Relaxed structures from a DFT study of these cases:
- F in place of one Ir atom 0.3 Å below the Al/Ir-terminated IrAl(110) surface
- F in place of one Ir atom 2.3 Å below the Al/Ir-terminated IrAl(110) surface
- F in place of one Ir atom 4.4 Å below the Al/Ir-terminated IrAl(110) surface

They can include metastable forms, forms that only their symmetry keeps from distorting, and reference structures, such as a clean host or a free molecule. Many lattices were held, and may come from another functional. Learned potentials proposed many of the starting structures, and made any amorphous part.

A slab (24 Al, 1 F and 23 Ir atoms), relaxed in rev-vdW-DF2 with the first 16 atoms held:
48
Lattice="7.3646 0 0 -2.4549 6.9434 0 0 0 24.1" pbc="T T F"
Al 3.682 0 5.5
Ir 6.137 0.868 5.5
Al 1.227 1.736 5.5
Ir 3.682 2.604 5.5
Al -1.227 3.472 5.5
Ir 1.227 4.34 5.5
Al 3.682 5.207 5.5
Ir -1.227 6.075 5.5
Al 0 0 7.626
Ir 2.455 0.868 7.626
Al 4.91 1.736 7.626
Ir 0 2.604 7.626
Al 2.455 3.472 7.626
Ir 4.91 4.34 7.626
Al 0 5.207 7.626
Ir 2.455 6.075 7.626
Al 1.22 1.741 9.739
Ir 3.687 2.61 9.745
Al 6.134 3.475 9.749
Al 3.687 5.205 9.749
Ir -1.232 6.069 9.744
Al 1.235 6.938 9.739
Ir 6.138 0.868 9.751
Ir 1.227 4.34 9.751
Ir 2.453 0.865 11.825
Al 4.912 1.743 11.886
Ir -0.007 2.608 11.869
Al 2.461 3.477 11.886
Ir 4.918 4.35 11.879
Al -0.01 5.211 11.895
Ir 2.461 6.07 11.869
Al -2.448 6.935 11.895
Ir 6.137 0.863 13.938
Ir 3.717 2.653 13.94
Ir 1.223 4.337 13.938
Al 3.673 0.014 13.976
Al 1.244 1.732 13.976
Ir -1.236 6.064 14.018
Al 6.092 3.513 14.166
Al 3.737 5.178 14.166
Ir 2.547 0.999 15.974
Ir 0.047 2.511 16.002
Ir 2.352 6.089 16.002
Al 4.982 1.747 16.204
Al 2.442 3.543 16.204
Al -0.102 5.142 16.257
Al 4.882 6.826 16.257
F -1.554 5.614 17.369

A slab (24 Al, 1 F and 23 Ir atoms), relaxed in rev-vdW-DF2 with the first 16 atoms held:
48
Lattice="7.3646 0 0 -2.4549 6.9434 0 0 0 24.1" pbc="T T F"
Al 3.682 0 5.5
Ir 6.137 0.868 5.5
Al 1.227 1.736 5.5
Ir 3.682 2.604 5.5
Al -1.227 3.472 5.5
Ir 1.227 4.34 5.5
Al 3.682 5.207 5.5
Ir -1.227 6.075 5.5
Al 0 0 7.626
Ir 2.455 0.868 7.626
Al 4.91 1.736 7.626
Ir 0 2.604 7.626
Al 2.455 3.472 7.626
Ir 4.91 4.34 7.626
Al 0 5.207 7.626
Ir 2.455 6.075 7.626
Al 1.222 1.73 9.745
Al -1.225 3.466 9.746
Ir 1.234 4.333 9.748
Al 3.683 5.213 9.746
Ir -1.226 6.077 9.71
Ir 6.128 0.871 9.767
Ir 3.685 2.598 9.756
Al 1.233 6.94 9.753
Ir 4.914 4.34 11.847
Ir 2.452 0.868 11.862
Ir 0.001 2.6 11.867
Al 2.476 3.452 11.911
Al -0.012 5.214 11.852
Ir 2.456 6.065 11.881
Al -2.452 6.935 11.878
Al 4.846 1.78 12.013
Ir 6.169 0.841 13.942
Ir 1.116 4.404 13.913
Ir -1.22 6.061 13.941
Al 3.719 0.106 14.031
Al 1.311 1.704 14.022
Al 6.068 3.4 14.035
Al 3.743 5.083 14.044
F 3.223 3.132 14.391
Ir 0.11 2.595 16
Ir 2.513 6.005 15.999
Ir 2.498 0.78 16.08
Ir 5.079 4.364 16.121
Al 0.019 0.002 16.18
Al 4.969 1.712 16.273
Al 2.613 3.391 16.319
Al 0.112 5.162 16.273

A slab (24 Al, 1 F and 23 Ir atoms), relaxed in rev-vdW-DF2 with the first 16 atoms held:
48
Lattice="7.3646 0 0 -2.4549 6.9434 0 0 0 24.1" pbc="T T F"
Al 3.682 0 5.5
Ir 6.137 0.868 5.5
Al 1.227 1.736 5.5
Ir 3.682 2.604 5.5
Al -1.227 3.472 5.5
Ir 1.227 4.34 5.5
Al 3.682 5.207 5.5
Ir -1.227 6.075 5.5
Al 0 0 7.626
Ir 2.455 0.868 7.626
Al 4.91 1.736 7.626
Ir 0 2.604 7.626
Al 2.455 3.472 7.626
Ir 4.91 4.34 7.626
Al 0 5.207 7.626
Ir 2.455 6.075 7.626
Ir 6.13 0.873 9.747
Al -1.222 3.476 9.746
Al 3.677 5.209 9.75
Ir -1.228 6.075 9.712
Al 1.225 6.937 9.746
Al 1.224 1.74 9.75
Ir 3.677 2.607 9.755
Ir 1.235 4.334 9.767
Ir 2.454 0.867 11.857
Al 4.887 1.751 11.906
Ir -0.007 2.604 11.874
Ir 4.909 4.338 11.856
Al -0.006 5.211 11.878
Ir 2.452 6.081 11.874
Al -2.443 6.934 11.851
Al 2.517 3.427 12.012
Ir 6.248 0.79 13.913
Ir 1.192 4.364 13.941
Ir -1.239 6.082 13.94
Al 3.623 0.099 14.034
Al 1.309 1.807 14.034
Al 6.024 3.494 14.034
Al 3.641 5.107 14.033
F 4.26 2.198 14.394
Ir -0.097 2.621 15.999
Ir 2.406 6.161 15.998
Ir 2.328 0.863 16.101
Ir 4.872 4.463 16.1
Al -0.01 5.215 16.177
Al 7.273 0.066 16.266
Al 4.764 1.84 16.318
Al 2.404 3.508 16.275

A slab (24 Al, 1 F and 23 Ir atoms), relaxed in rev-vdW-DF2 with the first 16 atoms held:
48
Lattice="7.3646 0 0 -2.4549 6.9434 0 0 0 24.1" pbc="T T F"
Al 3.682 0 5.5
Ir 6.137 0.868 5.5
Al 1.227 1.736 5.5
Ir 3.682 2.604 5.5
Al -1.227 3.472 5.5
Ir 1.227 4.34 5.5
Al 3.682 5.207 5.5
Ir -1.227 6.075 5.5
Al 0 0 7.626
Ir 2.455 0.868 7.626
Al 4.91 1.736 7.626
Ir 0 2.604 7.626
Al 2.455 3.472 7.626
Ir 4.91 4.34 7.626
Al 0 5.207 7.626
Ir 2.455 6.075 7.626
Ir 3.694 2.61 9.726
Al 6.124 3.48 9.722
Al 3.681 5.202 9.741
Ir -1.234 6.066 9.736
Al 3.637 0.03 9.846
Ir 6.138 0.865 9.756
Al 1.246 1.715 9.767
Ir 1.227 4.328 9.766
Ir -0.126 2.674 11.823
Al 4.821 1.669 11.891
Al 2.5 3.353 11.89
Ir 4.903 4.333 11.875
Al 0.022 5.328 11.889
Ir 2.488 6.045 11.861
Al -2.37 6.924 11.881
F 2.037 1.354 12.191
Ir 6.214 0.849 13.91
Ir 1.278 4.277 13.903
Al 1.298 1.688 13.985
Ir 3.816 2.616 14.029
Ir -1.197 5.992 13.99
Al 1.266 6.92 13.963
Al -1.183 3.459 14.089
Al 3.734 5.177 14.065
Ir 2.515 0.844 15.978
Ir 0.075 2.564 16.032
Ir 2.484 6.065 16.011
Ir 4.961 4.337 16.16
Al 4.982 1.711 16.27
Al 2.502 3.459 16.255
Al 0.056 5.175 16.262
Al -2.412 6.924 16.261

A slab (24 Al, 1 F and 23 Ir atoms), relaxed in rev-vdW-DF2 with the first 16 atoms held:
48
Lattice="7.3646 0 0 -2.4549 6.9434 0 0 0 24.1" pbc="T T F"
Al 3.682 0 5.5
Ir 6.137 0.868 5.5
Al 1.227 1.736 5.5
Ir 3.682 2.604 5.5
Al -1.227 3.472 5.5
Ir 1.227 4.34 5.5
Al 3.682 5.207 5.5
Ir -1.227 6.075 5.5
Al 0 0 7.626
Ir 2.455 0.868 7.626
Al 4.91 1.736 7.626
Ir 0 2.604 7.626
Al 2.455 3.472 7.626
Ir 4.91 4.34 7.626
Al 0 5.207 7.626
Ir 2.455 6.075 7.626
Ir 3.714 2.638 9.725
Al 6.134 3.476 9.732
Al 3.676 5.227 9.746
Ir -1.232 6.018 9.696
Al 3.652 0.032 9.817
Ir 6.167 0.89 9.78
Al 1.281 1.711 9.802
Ir 1.228 4.323 9.775
F 1.753 1.172 11.656
Al 0.074 0.038 11.897
Al 4.747 1.715 11.888
Ir -0.157 2.755 11.904
Al 2.464 3.462 11.897
Ir 4.885 4.391 11.883
Al -0.005 5.377 11.891
Ir 2.462 6.099 11.862
Ir 6.124 0.923 13.915
Ir 1.194 4.375 13.93
Al 3.625 0.064 13.953
Ir 3.659 2.658 13.979
Ir -1.26 6.094 14.003
Al 1.203 1.781 14.054
Al 6.084 3.528 14.094
Al 3.666 5.245 14.059
Ir 2.433 0.901 16.02
Ir 2.408 6.134 16.009
Ir -0.033 2.648 16.062
Ir 4.859 4.383 16.132
Al 7.319 0.053 16.267
Al 4.885 1.773 16.265
Al 2.407 3.524 16.269
Al -0.023 5.243 16.273
